Relaxed crystal structures

Ca2InPN4 (P21), relaxed in r2SCAN:
{"group": "P2_1", "cell": {"a": 6.389, "b": 5.418, "c": 6.417, "beta": 102.72}, "sites": [["Ca", "2a", 0.1526, 0, 0.9161], ["Ca", "2a", 0.1453, 0.005, 0.4221], ["In", "2a", 0.3699, 0.4778, 0.7174], ["P", "2a", 0.672, 0.9703, 0.7895], ["N", "2a", 0.43, 0.0866, 0.7234], ["N", "2a", 0.6538, 0.6713, 0.7835], ["N", "2a", 0.8167, 0.0502, 1.0348], ["N", "2a", 0.8347, 0.0447, 0.6131]]}
